Relaxed surfaces of CS14 (R-3m)

Miller indices refer to the conventional cell with roughly a = 10.7 Å, c = 11.6 Å. A slab's termination, or an adsorbate's site, needn't be the most stable one. Unless it was free, the lattice is the bulk crystal's, which may come from another functional.

A (01-12) slab (3 C and 42 S atoms), relaxed in r2SCAN+rVV10:
45
Lattice="7.2711 0 0 0 10.6883 0 0 0 27.8748" pbc="T T F"
S 3.845 5.344 6.793
S 4.855 3.683 7.462
S 4.855 7.005 7.462
S 5.561 0 7.757
S 0.852 3.233 8.675
S 0.852 7.455 8.675
S 2.463 1.998 9.002
S 2.463 8.691 9.002
C 6.272 0 9.137
S 4.099 3.211 9.319
S 4.099 7.477 9.319
S 6.98 0 10.519
S 0.048 3.688 10.514
S 0.048 7.001 10.514
S 1.042 5.344 11.231
S 3.32 0 11.705
S 4.31 1.655 12.427
S 4.31 9.033 12.427
S 4.715 5.344 12.607
S 0.257 2.097 13.603
S 0.257 8.591 13.603
S 1.881 3.318 13.937
C 5.517 5.344 13.937
S 1.881 7.37 13.937
S 3.506 2.097 14.272
S 3.506 8.591 14.272
S 6.319 5.344 15.268
S 6.724 1.655 15.447
S 6.724 9.033 15.447
S 0.443 0 16.17
S 2.721 5.344 16.643
S 4.053 0 17.356
S 3.715 3.688 17.361
S 3.715 7.001 17.361
S 6.935 3.211 18.556
S 6.935 7.477 18.556
C 4.762 0 18.738
S 1.299 1.998 18.873
S 1.299 8.691 18.873
S 2.911 3.233 19.2
S 2.911 7.455 19.2
S 5.472 0 20.117
S 6.179 3.683 20.413
S 6.179 7.005 20.413
S 7.189 5.344 21.081

A (11-23) slab (4 C and 56 S atoms), relaxed in r2SCAN+rVV10 with the first 25 atoms held:
60
Lattice="7.2711 0 0 0.5847 16.7633 0 0 0 27.93" pbc="T T F"
S 0.841 10.58 11.138
S 6.923 6.978 11.766
S 4.091 10.385 11.777
S 4.695 1.207 12.365
S 0.841 14.563 12.354
S 3.317 6.588 13.043
S 7.309 10.453 13.03
S 4.091 14.368 12.993
S 2.466 15.634 13.03
S 4.309 4.795 13.257
C 5.517 0.822 13.626
S 7.309 13.612 13.995
S 1.881 2.774 14.222
S 4.309 7.955 14.222
S 1.03 11.819 14.21
S 0.257 4.04 14.259
S 6.339 0.437 14.887
S 3.506 3.844 14.899
S 7.528 8.022 15.475
S 4.695 11.429 15.487
S 3.506 7.827 16.115
S 2.733 0.047 16.164
S 6.724 3.912 16.152
S 1.881 9.093 16.152
S 4.309 15.018 16.379
S 3.787 2.945 6.789
S 4.79 1.157 6.931
S 4.816 4.332 7.904
S 2.984 15.858 7.924
S 0.786 0.368 7.985
S 4.044 0.155 8.569
S 0.825 4.387 9.206
S 5.444 7.81 9.167
S 4.073 4.247 9.824
S 7.262 0.265 9.88
S 2.429 5.488 9.874
S 3.896 13.127 9.927
S 4.886 11.339 10.133
C 6.185 7.395 10.465
S 7.291 3.429 10.841
S 1.003 1.629 11.047
S 2.463 9.315 11.098
S 4.884 14.503 11.095
C 5.43 11.013 16.79
S 6.723 7.072 17.118
S 3.728 1.414 17.344
S 0.439 5.282 17.329
S 1.914 12.945 17.361
S 7.528 14.171 17.416
S 3.511 14.062 18.018
S 6.167 10.597 18.09
S 3.986 4.964 18.438
S 6.949 1.48 18.638
S 2.929 1.291 19.236
S 1.309 2.556 19.293
S 6.786 14.077 19.336
C 4.806 4.61 19.709
S 6.19 0.496 20.281
S 7.791 15.481 20.451
S 5.633 4.246 20.97

A (10-14) slab (4 C and 56 S atoms), relaxed in r2SCAN+rVV10:
60
Lattice="10.6883 0 0 0 12.9271 0 0 0 24.8271" pbc="T T F"
S 2.079 2.283 6.777
S 8.609 2.283 6.777
S 0 9.82 7.005
S 1.654 0.35 7.335
S 9.035 0.35 7.335
S 0 5.712 7.874
S 3.317 3.091 8.207
S 7.372 3.091 8.207
C 0 9.411 8.501
S 0 0.414 8.562
S 1.659 5.821 9.082
S 9.029 5.821 9.082
S 3.273 11.052 9.568
S 7.416 11.052 9.568
S 2.112 3.898 9.672
S 8.577 3.898 9.672
S 5.344 5.833 9.71
S 0 9.002 10
S 3.686 9.125 10.156
S 7.002 9.125 10.156
S 5.344 1.608 10.652
S 2.046 11.877 11
S 8.643 11.877 11
C 5.344 5.369 11.191
S 5.344 9.205 11.378
S 3.689 1.693 11.873
S 7 1.693 11.873
S 0 1.814 12.154
S 2.09 6.956 12.371
S 8.598 6.956 12.371
S 3.254 12.692 12.456
S 7.434 12.692 12.456
S 5.344 4.907 12.673
S 1.656 5.028 12.954
S 9.033 5.028 12.954
S 0 10.443 13.449
C 0 1.352 13.636
S 3.298 7.771 13.827
S 7.39 7.771 13.827
S 0 5.113 14.175
S 1.658 10.523 14.671
S 9.031 10.523 14.671
S 5.344 10.646 14.827
S 0 0.888 15.117
S 3.232 2.823 15.155
S 7.456 2.823 15.155
S 2.071 8.596 15.26
S 8.617 8.596 15.26
S 3.685 0.9 15.745
S 7.003 0.9 15.745
S 5.344 6.306 16.265
C 5.344 10.236 16.326
S 2.028 3.63 16.62
S 8.661 3.63 16.62
S 5.344 1.009 16.954
S 3.69 6.37 17.492
S 6.998 6.37 17.492
S 5.344 9.828 17.822
S 3.265 4.438 18.05
S 7.424 4.438 18.05

A (10-12) slab (7 C and 98 S atoms), relaxed in r2SCAN+rVV10:
105
Lattice="10.6883 0 0 0 21.8132 0 0 0 26.6032" pbc="T T F"
S 3.687 2.519 6.784
S 7.002 2.519 6.784
S 3.257 4.527 6.776
S 7.431 4.527 6.776
S 0 16.353 7.226
S 5.344 2.242 7.977
S 2.024 4.913 8.375
S 8.664 4.913 8.375
S 1.653 19.588 8.449
S 9.035 19.588 8.449
S 2.068 21.601 8.385
S 8.621 21.601 8.385
C 0 15.545 8.55
S 5.344 7.519 8.736
S 5.344 11.645 8.884
S 0 19.343 9.654
S 3.687 7.31 9.934
S 7.001 7.31 9.934
S 0 14.749 9.884
S 3.301 0.215 9.976
S 7.387 0.215 9.976
S 3.234 5.3 9.998
S 7.454 5.3 9.998
S 3.273 16.886 10.011
S 7.416 16.886 10.011
S 3.687 14.874 10.095
S 7.001 14.874 10.095
C 5.344 10.902 10.245
S 0 2.851 10.354
S 0 7.158 10.512
S 5.344 14.643 11.297
S 2.096 0.601 11.603
S 8.592 0.601 11.603
S 1.655 2.613 11.556
S 9.033 2.613 11.556
S 5.344 10.162 11.611
S 2.046 17.324 11.606
S 8.642 17.324 11.606
S 2.074 12.221 11.699
S 8.614 12.221 11.699
C 0 6.338 11.829
S 1.656 10.208 11.782
S 9.033 10.208 11.782
S 5.344 19.982 11.935
S 5.344 2.589 11.992
S 0 9.98 12.987
S 0 5.518 13.148
S 3.69 19.757 13.141
S 6.999 19.757 13.141
S 3.257 17.745 13.219
S 7.432 17.745 13.219
C 5.344 1.754 13.302
S 3.29 12.661 13.302
S 7.398 12.661 13.302
S 3.257 7.577 13.384
S 7.432 7.577 13.384
S 3.69 5.564 13.463
S 6.999 5.564 13.463
S 0 19.804 13.456
S 0 15.341 13.616
S 5.344 0.919 14.611
S 5.344 5.34 14.668
S 1.656 15.113 14.821
S 9.033 15.113 14.821
C 0 18.984 14.774
S 2.074 13.101 14.904
S 8.614 13.101 14.904
S 1.655 0.895 15.048
S 9.033 0.895 15.048
S 2.096 2.907 15
S 8.592 2.907 15
S 2.046 7.998 14.997
S 8.642 7.998 14.997
S 5.344 15.16 14.992
S 5.344 10.679 15.307
S 0 18.164 16.092
S 0 0.657 16.249
C 5.344 14.419 16.358
S 3.687 10.448 16.508
S 7.001 10.448 16.508
S 3.301 3.293 16.627
S 7.387 3.293 16.627
S 3.273 8.435 16.592
S 7.416 8.435 16.592
S 3.234 20.021 16.605
S 7.454 20.021 16.605
S 0 10.572 16.719
S 3.687 18.012 16.67
S 7.001 18.012 16.67
S 0 5.979 16.95
S 5.344 13.677 17.72
S 5.344 17.802 17.868
C 0 9.777 18.053
S 2.068 3.72 18.219
S 8.621 3.72 18.219
S 1.653 5.733 18.154
S 9.035 5.733 18.154
S 2.024 20.409 18.228
S 8.664 20.409 18.228
S 5.344 1.266 18.627
S 0 8.969 19.377
S 3.687 0.99 19.819
S 7.002 0.99 19.819
S 3.257 20.794 19.828
S 7.431 20.794 19.828

A (10-11) slab (2 C and 28 S atoms), relaxed in r2SCAN+rVV10 with the first 10 atoms held:
30
Lattice="7.2711 0 0 -0.5847 7.2475 0 0 0 27.6332" pbc="T T F"
S 4.894 0.433 11.382
S 0.038 4.913 11.382
S 0.841 0.912 12.542
S 4.091 1.364 13.035
S 1.03 4.187 13.035
S 2.466 0.237 13.613
S 0.038 2.477 13.613
S 4.695 5.089 14.02
C 5.517 5.98 14.992
S 6.339 6.871 15.964
S 5.428 5.883 6.888
C 6.241 6.765 7.872
S 0.361 0.391 8.872
S 4.893 2.862 9.128
S 2.459 5.108 9.128
S 3.907 1.159 9.727
S 0.841 3.988 9.727
S 4.094 4.437 10.187
S 4.309 2.234 16.375
S 1.88 4.475 16.375
S 3.321 0.526 16.968
S 0.257 3.352 16.968
S 3.508 3.803 17.441
S 6.743 4.284 18.629
S 3.728 7.065 18.629
S 0.248 0.269 19.856
S 3.503 0.752 20.275
S 0.468 3.552 20.275
S 6.743 1.867 20.899
S 1.319 6.871 20.899

A (0001) slab (3 C and 42 S atoms), relaxed in r2SCAN+rVV10 with the first 19 atoms held:
45
Lattice="10.6883 0 0 5.3442 9.2564 0 0 0 25.9106" pbc="T T F"
S 10.688 6.171 10.646
S 5.344 0.681 11.419
S 3.262 4.288 11.419
S 7.426 4.288 11.419
C 10.688 6.171 12.199
S 10.688 2.404 12.979
S 7.426 8.054 12.979
S 13.95 8.054 12.979
S 10.688 6.171 13.753
S 3.303 0 14.122
S 7.385 0 14.122
S 1.652 2.861 14.122
S 9.037 2.861 14.122
S 3.692 6.395 14.122
S 6.996 6.395 14.122
S 5.344 3.085 14.491
S 2.082 1.202 15.265
S 8.606 1.202 15.265
S 5.344 6.852 15.265
S 0 0 7.091
C 0 0 8.641
S 3.261 1.883 9.143
S 7.427 1.883 9.143
S 5.344 5.491 9.143
S 0 0 10.195
S 3.691 0.222 10.274
S 6.997 0.222 10.274
S 2.038 3.086 10.274
S 8.65 3.086 10.274
S 3.691 5.948 10.274
S 6.997 5.948 10.274
C 5.344 3.085 16.043
S 8.578 4.952 16.896
S 12.799 4.952 16.896
S 10.688 8.608 16.896
S 5.344 3.085 17.595
S 9.027 3.302 18.046
S 12.35 3.302 18.046
S 7.373 6.167 18.046
S 14.004 6.167 18.046
S 9.034 9.044 18.046
S 12.343 9.044 18.046
S 10.688 3.767 19.164
S 8.606 7.373 19.164
S 12.77 7.373 19.164

A (01-11) slab (5 C and 70 S atoms), relaxed in r2SCAN+rVV10 with the first 44 atoms held:
75
Lattice="10.6883 0 0 -5.3442 14.7911 0 0 0 28.4078" pbc="T T F"
S 0 0.388 11.613
S -2.082 8.28 11.575
S 2.082 8.28 11.575
S 5.344 11.279 11.566
S -1.652 11.707 11.622
S 1.652 11.707 11.622
S 3.303 6.636 11.797
S 7.385 6.636 11.797
S 1.652 1.565 11.972
S 9.037 1.565 11.972
S 5.344 1.994 12.028
S 2.082 4.992 12.02
S 8.606 4.992 12.02
S 0 12.885 11.981
C 5.344 3.206 13.001
S 2.082 1.419 13.982
S 8.606 1.419 13.982
S 5.344 4.417 13.973
S -1.652 4.846 14.029
S 1.652 4.846 14.029
S 5.344 8.318 14.02
S -2.041 14.566 14.204
S 2.041 14.566 14.204
S 0 6.023 14.388
S 3.692 9.495 14.379
S 6.996 9.495 14.379
S 0 9.924 14.435
S -3.262 12.922 14.426
S 3.262 12.922 14.426
C 0 11.136 15.407
S 5.344 1.457 16.426
S -3.262 9.349 16.388
S 3.262 9.349 16.388
S 0 12.347 16.379
S -3.692 12.776 16.435
S 3.692 12.776 16.435
S -2.041 7.705 16.61
S 2.041 7.705 16.61
S 3.692 2.634 16.786
S 6.996 2.634 16.786
S 0 3.063 16.842
S 3.262 6.061 16.833
S 7.426 6.061 16.833
S 5.344 13.953 16.795
S 0 14.111 6.782
S 3.681 0.481 7.115
S 7.007 0.481 7.115
S 3.224 0.353 9.117
S 7.465 0.353 9.117
S 0 7.228 9.229
S -3.318 13.487 9.375
S 3.318 13.487 9.375
S 5.344 8.94 9.525
S -1.652 8.402 9.562
S 1.652 8.402 9.562
S -2.079 11.864 9.613
S 2.079 11.864 9.613
C 5.344 10.111 10.543
C 0 4.229 17.866
S 3.266 2.468 18.795
S 7.423 2.468 18.795
S 3.69 5.937 18.845
S 6.998 5.937 18.845
S 0 5.398 18.885
S 2.037 0.834 19.025
S 8.651 0.834 19.025
S 5.344 7.108 19.184
S 5.344 10.889 19.169
S -2.096 13.974 19.257
S 2.096 13.974 19.257
C 5.344 12.075 20.171
S 5.344 13.272 21.159
S -1.663 13.807 21.261
S 1.663 13.807 21.261
S 5.344 0.168 21.629

A (21-31) slab (4 C and 56 S atoms), relaxed in r2SCAN+rVV10 with the first 33 atoms held:
60
Lattice="7.2711 0 0 -1.7541 15.6288 0 0 0 29.8527" pbc="T T F"
S 3.506 11.173 11.41
C 6.102 5.546 11.578
S -0.328 15.548 11.747
S 4.676 0.548 11.975
S 0.623 1.803 11.974
S -0.348 6.785 12.029
S -0.547 12.133 12.218
S 3.317 8.04 12.486
S 1.297 15.445 13.009
S 2.466 4.848 13.496
S 0.446 12.253 14.019
S 4.309 8.16 14.287
S 4.894 2.862 14.531
S 0.841 4.116 14.529
S 4.111 13.508 14.476
S 4.091 4.745 14.758
C 4.932 14.747 14.926
S 0.257 9.12 15.095
S 3.506 9.749 15.323
S -0.547 11.004 15.322
S 0.237 0.357 15.377
S 0.038 5.705 15.566
S 3.902 1.612 15.834
S 1.881 9.017 16.357
S 1.297 14.049 16.844
S 1.03 5.825 17.367
S 4.894 1.732 17.635
S 4.695 7.08 17.824
S 3.725 12.063 17.879
S -0.328 13.317 17.877
S 2.922 13.946 18.106
C 5.517 8.319 18.274
S 0.841 2.693 18.443
S 3.094 2.235 6.777
S 5.485 0.174 7.807
S 1.46 1.49 7.778
S 4.712 2.069 8.036
S 0.658 3.027 8.888
S 2.719 14.556 9.091
S 1.884 11.281 10.145
S 1.636 3.063 10.696
S 3.702 14.604 10.899
S 5.27 4.311 11.138
S 4.307 9.286 11.185
S 0.261 10.553 11.174
S 4.086 3.31 18.681
S 0.043 4.579 18.672
S -0.922 9.554 18.716
S -1.123 14.89 18.942
S 2.718 10.81 19.169
S 2.462 2.578 19.709
S -0.136 14.967 20.748
S 3.708 10.861 20.97
S 5.16 0.443 21.126
C 5.973 1.681 21.593
S -0.334 11.829 21.823
S 6.789 2.922 22.042
S -1.131 13.715 22.041
S 2.92 12.413 22.071
S 1.284 11.686 23.084

A (12-32) slab (4 C and 56 S atoms), relaxed in r2SCAN+rVV10:
60
Lattice="9.8607 0 0 -0.8623 12.8983 0 0 0 28.1214" pbc="T T F"
S 0.552 1.874 6.761
S 8.496 2.578 6.999
S 8.609 4.505 7.706
S 1.142 1.059 8.555
S -0.344 11.993 8.585
S 7.101 7.746 8.678
S 7.59 11.963 9.299
C 8.289 8.203 9.566
S 4.563 10.198 9.744
S 8.713 4.403 9.759
S 2.649 10.896 10.024
S 6.194 2.37 10.485
S 6.779 4.342 10.467
S -0.39 8.661 10.463
S 2.788 12.833 10.706
S 7.7 11.847 11.351
S 5.197 9.408 11.538
S 4.578 7.442 11.573
S 2.076 3.203 11.706
S 8.702 0.878 12.064
S 6.777 1.575 12.292
S 2.655 7.422 12.304
C 3.263 3.693 12.579
S -0.368 5.81 12.833
S 2.918 12.759 12.759
S 7.565 6.489 13.083
S 4.449 4.182 13.456
S 0.372 10.765 13.491
S 0.985 12.731 13.472
S 7.69 8.429 13.763
S 2.79 7.349 14.358
S 9.494 3.047 14.65
S 0.247 5.013 14.63
S 6.031 11.596 14.665
S 2.914 9.289 15.039
S 0.986 9.968 15.288
S 7.561 3.019 15.362
C 7.217 12.084 15.543
S 4.565 1.304 15.829
S 7.824 8.355 15.817
S 2.64 2.002 16.058
S 8.404 12.575 16.416
S 5.902 8.336 16.549
S 5.283 6.37 16.583
S 2.78 3.93 16.77
S 7.691 2.944 17.416
S 5.148 0.509 17.637
S 1.009 7.117 17.658
S 3.701 11.436 17.654
S 7.83 4.882 18.098
S 5.916 5.58 18.377
S 1.767 11.375 18.362
C 2.19 7.575 18.556
S 2.889 3.815 18.822
S 3.378 8.032 19.444
S 0.963 3.784 19.536
S 0.339 1.821 19.566
S 1.871 11.272 20.415
S 2.846 0.302 21.122
S 0.929 1.005 21.361

A (11-20) slab (2 C and 28 S atoms), relaxed in r2SCAN+rVV10:
30
Lattice="7.2711 0 0 -1.1694 9.7911 0 0 0 25.551" pbc="T T F"
S 3.051 4.896 6.727
S 1.422 4.593 7.944
S 4.68 5.198 7.944
S 5.468 3.352 8.403
S 0.633 6.44 8.403
C 0 0 10.077
S 0.864 1.291 10.086
S 4.473 2.645 10.058
S 1.628 7.146 10.058
S 5.238 8.5 10.086
S 5.469 3.364 11.712
S 0.633 6.427 11.712
S 1.424 4.577 12.149
S 4.678 5.214 12.149
S 3.636 0 12.18
S 5.262 0.319 13.402
S 3.051 4.896 13.371
S 0.839 9.472 13.402
S 1.218 1.532 13.839
S 4.884 8.259 13.839
S 2.213 2.25 15.493
S 5.823 3.605 15.465
C -0.585 4.896 15.474
S 0.279 6.187 15.465
S 3.889 7.541 15.493
S 1.218 1.544 17.148
S 4.884 8.247 17.148
S 5.265 0.303 17.607
S 0.837 9.488 17.607
S 3.636 0 18.824

A (02-21) slab (3 C and 42 S atoms), relaxed in r2SCAN+rVV10 with the first 19 atoms held:
45
Lattice="9.8607 0 0 -4.0681 8.9825 0 0 0 27.574" pbc="T T F"
C 8.998 0.556 11.605
S 2.709 2.647 12.112
S 4.639 3.368 12.114
S 4.499 5.423 12.112
S -3.719 8.757 12.183
S -0.292 4.07 13.062
S 1.965 7.569 13.062
S 5.427 0.431 13.752
S 7.639 3.861 13.752
S 3.498 0.222 14.443
S 7.033 5.705 14.443
S 2.856 4.517 15.322
S 8.428 0.924 15.391
S 0.497 1.645 15.393
S 4.499 7.851 15.393
C 4.068 3.736 15.9
S -2.222 5.826 16.408
S -0.292 6.547 16.41
S -0.431 8.602 16.408
S 4.452 1.509 6.76
S 4.338 3.561 6.79
S 6.254 4.305 6.76
S 4.597 0.866 8.709
S 6.9 4.438 8.709
S 2.679 0.679 9.443
S 6.279 6.261 9.443
S 2.108 2.525 10.145
S 4.362 6.021 10.145
S 7.791 1.335 11.016
S -0.439 4.676 11.101
S -0.575 6.73 11.1
S 1.352 7.454 11.101
S 5.275 2.957 16.489
S 1.096 1.77 17.361
S 4.633 7.254 17.361
S 0.505 3.611 18.063
S 2.712 7.033 18.063
S -1.42 3.408 18.77
S 2.102 8.87 18.77
S -2.172 7.76 19.575
C -0.974 6.987 20.188
S 6.77 0.014 20.734
S 8.688 0.756 20.745
S 8.572 2.81 20.734
S 0.231 6.21 20.785

A (10-10) slab (4 C and 56 S atoms), relaxed in r2SCAN+rVV10:
60
Lattice="10.6883 0 0 0 11.5368 0 0 0 28.5781" pbc="T T F"
S 3.681 5.528 6.786
S 7.007 5.528 6.786
S 5.344 4.432 7.299
S 3.222 6.741 8.383
S 7.467 6.741 8.383
S 2.002 5.662 9.645
S 8.686 5.662 9.645
S 5.344 9.857 9.555
C 5.344 11.408 9.634
S 5.344 1.422 9.725
S 1.661 9.637 9.771
S 9.028 9.637 9.771
S 0 8.496 10.199
S 3.224 4.54 10.863
S 7.465 4.54 10.863
S 2.087 10.755 11.445
S 8.601 10.755 11.445
S 5.344 6.827 12.006
S 3.687 5.704 12.496
S 7.001 5.704 12.496
S 3.302 9.604 12.646
S 7.386 9.604 12.646
S 0 2.336 12.677
C 0 3.888 12.736
S 0 5.44 12.799
S 3.691 1.882 13.066
S 6.997 1.882 13.066
S 5.344 0.747 13.533
S 2.079 8.487 13.869
S 8.609 8.487 13.869
S 3.265 3.049 14.709
S 7.424 3.049 14.709
S 0 10.789 15.045
S 1.653 9.655 15.512
S 9.035 9.655 15.512
S 5.344 6.096 15.779
C 5.344 7.649 15.842
S 2.042 1.933 15.932
S 8.646 1.933 15.932
S 5.344 9.201 15.901
S 1.657 5.832 16.082
S 9.032 5.832 16.082
S 0 4.71 16.572
S 3.257 0.782 17.133
S 7.431 0.782 17.133
S 2.121 6.997 17.715
S 8.568 6.997 17.715
S 5.344 3.041 18.379
S 3.684 1.9 18.807
S 7.005 1.9 18.807
C 0 0.128 18.944
S 3.342 5.875 18.933
S 7.347 5.875 18.933
S 0 10.115 18.853
S 0 1.68 19.023
S 2.123 4.796 20.195
S 8.566 4.796 20.195
S 0 7.104 21.279
S 1.663 6.009 21.792
S 9.025 6.009 21.792

A (13-41) slab (5 C and 70 S atoms), relaxed in r2SCAN+rVV10 with the first 42 atoms held:
75
Lattice="9.8607 0 0 -3.2058 15.3968 0 0 0 29.82" pbc="T T F"
S 7.004 11.424 11.488
S 8.502 6.284 11.63
S 9.43 1.033 11.812
S 2.827 10.038 12.001
S -0.497 14.202 12.222
S -0.571 3.007 12.383
S 1.433 14.894 12.425
S 1.359 3.699 12.586
S 7.896 7.863 12.807
S 4.499 1.471 12.996
S 2.222 11.616 13.179
S 3.719 6.477 13.32
S 6.363 15.303 13.531
C 4.93 5.565 13.657
S 0.292 11.223 13.783
S 6.142 4.653 13.994
S 4.433 14.91 14.135
S 5.362 9.659 14.318
S 1.965 3.267 14.507
S -1.359 7.431 14.728
S 0.571 8.123 14.931
S 5.222 11.633 14.889
S 7.152 12.325 15.092
S 7.033 1.092 15.313
S 0.431 10.097 15.502
S 1.359 4.845 15.684
S -0.349 15.102 15.826
S 5.501 8.532 16.037
C 0.862 14.191 16.163
S -0.571 4.452 16.289
S 2.074 13.279 16.5
S 3.571 8.139 16.641
S 4.499 2.888 16.824
S -2.103 11.893 17.013
S 7.639 0.66 17.234
S 9.569 1.352 17.436
S 4.36 4.862 17.395
S 6.29 5.554 17.598
S 2.965 9.717 17.819
S -0.431 3.326 18.008
S -2.709 13.471 18.19
S -1.212 8.331 18.331
S 1.27 14.648 6.771
S 4.351 1.213 7.371
S 6.264 1.943 7.55
S 1.42 13.489 8.464
S -0.495 13.079 9.104
S 0.447 7.787 9.28
S 6.915 1.511 9.453
S 0.326 9.764 9.835
S 2.249 10.461 10.073
S -1.093 14.64 10.299
S 6.284 3.04 10.682
S 4.618 13.273 10.754
S 0.564 6.67 11.003
C 5.811 12.345 11.115
S 4.366 2.598 11.277
S 4.632 1.761 18.544
C -0.018 7.411 18.706
S 5.223 13.083 18.8
S 1.174 6.483 19.069
S 2.711 1.348 19.153
S 6.892 5.114 19.52
S 3.542 9.294 19.747
S 5.463 9.998 19.988
S 2.104 2.906 20.357
S 5.337 11.978 20.532
S 6.302 6.678 20.717
S 7.685 1.63 20.815
C 8.882 0.712 21.184
S 4.388 6.278 21.363
S -2.984 15.191 21.54
S 2.713 2.464 22.271
S 4.637 3.163 22.479
S 4.533 5.131 23.064
